Relaxed structures from a DFT study of these cases:
- the reaction ZrBr2* + F* + HBr(g) → ZrBr3* + HF(g) at a top Zr atom (originally bonded to already come out onto the surface, 6.4 Å from its site, and has 6 F) on fluorinated monoclinic ZrO2(-111), with 18.0 F per nm²
- the reaction ZrBr3* + F* → Zr vacancy + ZrFBr3(g) at a top Zr atom (originally bonded to already come out onto the surface, 6.4 Å from its site, and has 6 F) on fluorinated monoclinic ZrO2(-111), with 18.0 F per nm²
- the reaction Zr* + 4 F* → Zr vacancy + ZrF4(g) at a top Zr atom (originally bonded to already come out onto the surface, 6.4 Å from its site, and has 6 F) on fluorinated monoclinic ZrO2(-111), with 18.0 F per nm²
- the reaction Zr* + 4 F* + 3 HBr(g) → Zr vacancy + ZrFBr3(g) + 3 HF(g) at a top Zr atom (originally bonded to already come out onto the surface, 6.4 Å from its site, and has 6 F) on fluorinated monoclinic ZrO2(-111), with 18.0 F per nm²
- the reaction ZrBr2* + F* + SiBr4(g) → ZrBr3* + SiFBr3(g) at a top Zr atom (originally bonded to already come out onto the surface, 6.4 Å from its site, and has 6 F) on fluorinated monoclinic ZrO2(-111), with 18.0 F per nm²
- the reaction Zr* + 4 F* + 3 SiBr4(g) → Zr vacancy + ZrFBr3(g) + 3 SiFBr3(g) at a top Zr atom (originally bonded to already come out onto the surface, 6.4 Å from its site, and has 6 F) on fluorinated monoclinic ZrO2(-111), with 18.0 F per nm²
- a top Zr atom (originally bonded to already come out onto the surface, 6.4 Å from its site, and has 6 F) carrying 2 Br (the surface has 2 F fewer) on fluorinated monoclinic ZrO2(-111), with 18.0 F per nm²
- a top Zr atom (originally bonded to already come out onto the surface, 6.4 Å from its site, and has 6 F) carrying 3 Br (the surface has 3 F fewer) on fluorinated monoclinic ZrO2(-111), with 18.0 F per nm²

They can include metastable forms and reference structures, such as a clean host or a free molecule. Learned potentials proposed many of the starting structures, and made any amorphous part.

A slab (Br3F45O48Zr36), relaxed in r2SCAN+rVV10 with the first 48 atoms held:
132
Lattice="11.9703 0 0 -4.9808 11.1149 0 0 0 30" pbc="T T F"
F 9.416 1.998 6.005
F 3.769 5.708 6.004
F -1.879 9.416 6
F 6.556 1.361 6.582
F 0.907 5.067 6.582
F 7.224 8.771 6.582
F 2.499 2.951 6.812
F 8.819 6.657 6.812
F 3.168 10.36 6.813
F -0.054 2.424 6.918
F 6.268 6.127 6.92
F 0.618 9.832 6.919
F 1.662 0.015 7.116
F 7.983 3.722 7.116
F 2.332 7.427 7.116
F 10.669 0.321 7.457
F 5.018 4.027 7.457
F -0.633 7.733 7.457
Zr 9.733 2.516 7.792
Zr 4.082 6.221 7.793
Zr -1.568 9.925 7.79
O 4.276 0.652 7.855
O -1.375 4.358 7.854
O 4.945 8.062 7.856
Zr 6.382 0.217 8.083
Zr 0.73 3.923 8.081
Zr 7.05 7.628 8.082
Zr 3.832 2.529 8.253
Zr -1.818 6.235 8.253
Zr 4.502 9.94 8.254
F 8.421 0.907 8.529
F 2.77 4.612 8.528
F -2.88 8.319 8.529
Zr 0.496 0.382 8.725
Zr 6.815 4.087 8.724
Zr 1.165 7.793 8.724
F 1.828 2.098 8.913
F 8.149 5.802 8.914
F 2.499 9.507 8.915
O 5.924 2.207 8.965
O 0.273 5.912 8.964
O 6.593 9.617 8.966
O -0.662 2.122 9.224
O 5.658 5.827 9.225
O 0.008 9.533 9.225
O 8.57 3.279 9.473
O 2.92 6.984 9.473
O -2.73 10.69 9.473
O 3.846 2.953 10.201
O -1.815 6.651 10.213
O 4.528 10.39 10.201
O 6.677 0.236 10.541
O 1.001 3.95 10.532
O 7.343 7.632 10.585
O 0.224 0.3 10.832
O 6.554 4.003 10.823
O 0.899 7.708 10.84
Zr 5.555 2.016 11.131
Zr -0.133 5.749 11.162
Zr 6.235 9.438 11.168
O 4.247 0.467 11.278
Zr -0.26 2.358 11.285
O -1.404 4.144 11.329
O 4.915 7.871 11.274
Zr 0.388 9.781 11.344
Zr 6.039 6.069 11.365
Zr 8.617 3.544 11.488
Zr 2.977 7.264 11.501
O 9.751 1.745 11.613
O 4.059 5.444 11.577
O -1.569 9.148 11.58
Zr -2.692 10.977 11.563
Zr 8.474 0.141 11.784
Zr 2.796 3.832 11.777
Zr -2.837 7.573 11.828
O 1.739 1.92 12.08
O 8.091 5.559 12.113
O 2.465 9.306 12.063
O 7.348 1.989 12.345
O 1.667 5.683 12.365
O -3.966 9.405 12.382
O 4.546 2.957 12.674
O -1.161 6.562 12.732
O 5.161 10.297 12.699
F -0.226 2.716 13.375
O 6.016 6.401 13.423
O 0.466 10.151 13.388
O 2.702 0.081 13.654
F 8.843 3.702 13.684
O 3.262 7.413 13.656
O 2.455 3.743 13.921
O -3.262 7.428 13.931
O 8.077 0 13.963
F 0.763 7.585 14.128
Zr 7.699 5.545 14.204
Zr 2.139 9.233 14.161
Zr 1.419 1.757 14.312
O 0.188 0.133 14.377
Zr 2.106 5.76 14.45
O 5.646 1.408 14.647
Zr 7.528 2.004 14.573
O 6.562 3.842 14.563
F 6.238 8.814 14.632
Zr 4.57 3.349 14.691
Zr -3.542 9.481 14.671
F 9.71 1.697 14.806
Zr -1.254 7.001 14.835
O -1.483 8.998 14.838
Zr 5.23 10.851 14.76
F 0.181 5.288 14.863
O 4.058 5.304 15.097
Zr -0.675 10.908 15.091
Zr 4.877 7.165 15.238
F 3.277 1.836 15.363
F 3.923 9.195 15.354
F 9.39 5.51 15.457
F 6.707 6.278 15.836
F 1.071 9.805 15.797
F 0.776 2.546 15.915
F 2.471 7.103 15.942
F -2.669 10.86 16.032
F -3.824 8.557 16.314
F -0.522 7.112 16.586
F 5.639 10.681 16.604
F 4.923 3.154 16.728
F 4.682 0.441 17.005
Br 7.771 1.658 17.14
F 4.888 7.47 17.085
Zr 5.085 1.956 18.514
Br 2.676 2.142 19.086
F 5.751 0.541 19.555
Br 6.129 3.911 19.662

A slab (Br3F45O48Zr36), relaxed in r2SCAN+rVV10 with the first 48 atoms held:
132
Lattice="11.9703 0 0 -4.9808 11.1149 0 0 0 30" pbc="T T F"
F 9.416 1.998 6.005
F 3.769 5.708 6.004
F -1.879 9.416 6
F 6.556 1.361 6.582
F 0.907 5.067 6.582
F 7.224 8.771 6.582
F 2.499 2.951 6.812
F 8.819 6.657 6.812
F 3.168 10.36 6.813
F -0.054 2.424 6.918
F 6.268 6.127 6.92
F 0.618 9.832 6.919
F 1.662 0.015 7.116
F 7.983 3.722 7.116
F 2.332 7.427 7.116
F 10.669 0.321 7.457
F 5.018 4.027 7.457
F -0.633 7.733 7.457
Zr 9.733 2.516 7.792
Zr 4.082 6.221 7.793
Zr -1.568 9.925 7.79
O 4.276 0.652 7.855
O -1.375 4.358 7.854
O 4.945 8.062 7.856
Zr 6.382 0.217 8.083
Zr 0.73 3.923 8.081
Zr 7.05 7.628 8.082
Zr 3.832 2.529 8.253
Zr -1.818 6.235 8.253
Zr 4.502 9.94 8.254
F 8.421 0.907 8.529
F 2.77 4.612 8.528
F -2.88 8.319 8.529
Zr 0.496 0.382 8.725
Zr 6.815 4.087 8.724
Zr 1.165 7.793 8.724
F 1.828 2.098 8.913
F 8.149 5.802 8.914
F 2.499 9.507 8.915
O 5.924 2.207 8.965
O 0.273 5.912 8.964
O 6.593 9.617 8.966
O -0.662 2.122 9.224
O 5.658 5.827 9.225
O 0.008 9.533 9.225
O 8.57 3.279 9.473
O 2.92 6.984 9.473
O -2.73 10.69 9.473
O 3.827 2.943 10.207
O -1.818 6.653 10.203
O 4.528 10.383 10.205
O 6.654 0.233 10.503
O 0.975 3.878 10.505
O 7.351 7.654 10.54
O 0.239 0.301 10.834
O 6.553 3.997 10.83
O 0.876 7.728 10.83
Zr 5.554 2.014 11.086
Zr -0.089 5.716 11.123
Zr 6.223 9.421 11.135
O 4.243 0.472 11.325
Zr -0.291 2.342 11.289
Zr 6.026 6.061 11.333
O 4.943 7.861 11.275
O -1.394 4.136 11.378
Zr 0.385 9.773 11.358
O 4.079 5.427 11.535
Zr 2.944 7.229 11.536
Zr -2.681 10.963 11.543
O 9.718 1.736 11.603
Zr 8.607 3.559 11.559
O -1.583 9.148 11.597
Zr 8.431 0.146 11.762
Zr 2.755 3.907 11.797
Zr -2.873 7.562 11.784
O 2.443 9.33 12.035
O 8.064 5.619 12.089
O 1.757 1.893 12.156
O 1.685 5.674 12.154
O 7.287 1.945 12.335
O -3.984 9.398 12.4
O 4.573 2.996 12.666
O -1.187 6.592 12.678
O 5.197 10.343 12.692
F -0.276 2.498 13.411
O 5.924 6.183 13.445
O 0.47 10.138 13.429
O 3.478 7.581 13.573
O 8.746 3.696 13.686
O -2.295 11.092 13.692
O 2.462 3.733 13.936
O -3.255 7.404 13.933
O 8.132 0.028 13.952
F 0.813 7.584 14.023
Zr 2.187 9.159 14.143
Zr 7.739 5.446 14.209
Zr 1.475 1.713 14.261
F 0.104 5.059 14.317
O 0.216 0.099 14.497
Zr 7.777 2.097 14.538
F 6.212 8.744 14.501
F 5.658 1.374 14.611
Zr 4.577 3.34 14.579
Zr -1.121 6.87 14.648
Zr -3.528 9.431 14.612
Zr 5.23 10.736 14.678
O 6.513 3.777 14.776
F 9.829 1.592 15.009
O -1.488 8.828 15.05
Zr 4.775 6.992 15.054
Zr -0.656 10.723 15.19
F 3.375 1.83 15.376
O 4.015 5.124 15.353
F 3.893 9.241 15.412
Zr 1.8 5.126 15.546
F -2.487 5.569 15.489
F 0.963 2.969 15.771
F 6.71 6.248 15.791
F 2.621 7.051 15.844
F 1.119 9.638 15.811
F -2.663 10.782 16.037
F 0.161 6.406 16.245
F 7.631 1.798 16.412
F 7.802 8.753 16.415
F 5.745 10.403 16.645
F 4.735 0.286 16.914
F 5.174 7.77 16.903
F 2.073 4.633 17.325
Zr 6.454 9.013 18.193
Br -4.038 10.818 19.062
Br 7.515 6.97 19.154
Br 4.446 9.347 19.617

A slab (Br3F45O48Zr36), relaxed in r2SCAN+rVV10 with the first 48 atoms held:
132
Lattice="11.9703 0 0 -4.9808 11.1149 0 0 0 30" pbc="T T F"
F 9.416 1.998 6.005
F 3.769 5.708 6.004
F -1.879 9.416 6
F 6.556 1.361 6.582
F 0.907 5.067 6.582
F 7.224 8.771 6.582
F 2.499 2.951 6.812
F 8.819 6.657 6.812
F 3.168 10.36 6.813
F -0.054 2.424 6.918
F 6.268 6.127 6.92
F 0.618 9.832 6.919
F 1.662 0.015 7.116
F 7.983 3.722 7.116
F 2.332 7.427 7.116
F 10.669 0.321 7.457
F 5.018 4.027 7.457
F -0.633 7.733 7.457
Zr 9.733 2.516 7.792
Zr 4.082 6.221 7.793
Zr -1.568 9.925 7.79
O 4.276 0.652 7.855
O -1.375 4.358 7.854
O 4.945 8.062 7.856
Zr 6.382 0.217 8.083
Zr 0.73 3.923 8.081
Zr 7.05 7.628 8.082
Zr 3.832 2.529 8.253
Zr -1.818 6.235 8.253
Zr 4.502 9.94 8.254
F 8.421 0.907 8.529
F 2.77 4.612 8.528
F -2.88 8.319 8.529
Zr 0.496 0.382 8.725
Zr 6.815 4.087 8.724
Zr 1.165 7.793 8.724
F 1.828 2.098 8.913
F 8.149 5.802 8.914
F 2.499 9.507 8.915
O 5.924 2.207 8.965
O 0.273 5.912 8.964
O 6.593 9.617 8.966
O -0.662 2.122 9.224
O 5.658 5.827 9.225
O 0.008 9.533 9.225
O 8.57 3.279 9.473
O 2.92 6.984 9.473
O -2.73 10.69 9.473
O 3.829 2.951 10.209
O -1.812 6.647 10.205
O 4.529 10.389 10.197
O 6.65 0.237 10.498
O 0.984 3.904 10.509
O 7.341 7.649 10.53
O 0.227 0.295 10.833
O 6.55 4.001 10.832
O 0.886 7.716 10.836
Zr 5.548 2.02 11.092
Zr -0.086 5.722 11.135
Zr 6.221 9.421 11.131
O 4.251 0.472 11.329
Zr -0.273 2.342 11.297
Zr 6.027 6.062 11.329
O 4.93 7.862 11.272
O -1.385 4.143 11.387
Zr 0.381 9.771 11.351
O 4.072 5.424 11.549
Zr 2.951 7.224 11.537
Zr -2.687 10.978 11.546
O 9.725 1.739 11.613
Zr 8.613 3.563 11.557
O -1.58 9.149 11.576
Zr 8.43 0.156 11.746
Zr 2.74 3.882 11.806
Zr -2.867 7.565 11.772
O 2.451 9.33 12.029
O 1.768 1.9 12.106
O 8.08 5.618 12.075
O 1.678 5.667 12.245
O 7.281 1.954 12.324
O -3.973 9.384 12.372
O 4.542 2.994 12.693
O -1.161 6.637 12.686
O 5.165 10.323 12.681
F -0.254 2.502 13.398
O 5.974 6.267 13.421
O 0.462 10.075 13.429
O 3.432 7.548 13.597
O 8.724 3.702 13.684
O -2.266 11.077 13.675
O 8.115 0.048 13.934
O -3.253 7.403 13.927
O 2.385 3.718 13.975
F 0.898 7.485 14.101
Zr 2.211 9.201 14.131
Zr 7.729 5.448 14.198
O 0.219 0.041 14.346
Zr 1.478 1.688 14.33
F 0.014 5.038 14.335
Zr 7.741 2.107 14.53
F 6.246 8.755 14.473
F 5.637 1.364 14.591
Zr 4.527 3.378 14.601
Zr -3.527 9.434 14.579
Zr -1.175 6.88 14.669
Zr 5.261 10.804 14.65
O 6.477 3.791 14.764
F 9.805 1.632 14.984
Zr 4.856 7.099 15.047
Zr 1.856 5.516 15.14
O -1.489 8.839 15.061
O 4.042 5.246 15.171
Zr -0.662 10.729 15.185
F 3.387 1.846 15.405
F 3.966 9.282 15.359
F 9.444 5.576 15.507
F 6.71 6.25 15.795
F 1.151 9.679 15.799
F 0.681 2.307 15.928
F 2.75 7.211 15.956
F -2.709 10.832 15.986
F 0.162 6.534 16.201
F 7.603 1.787 16.4
F 7.831 8.762 16.401
F 5.828 10.466 16.593
F 1.9 4.516 16.712
F 4.691 0.247 16.932
F 5.247 7.848 16.905
Zr 6.517 9.104 18.185
Br -3.909 10.854 19.037
Br 7.48 7.038 19.196
Br 4.482 9.573 19.53
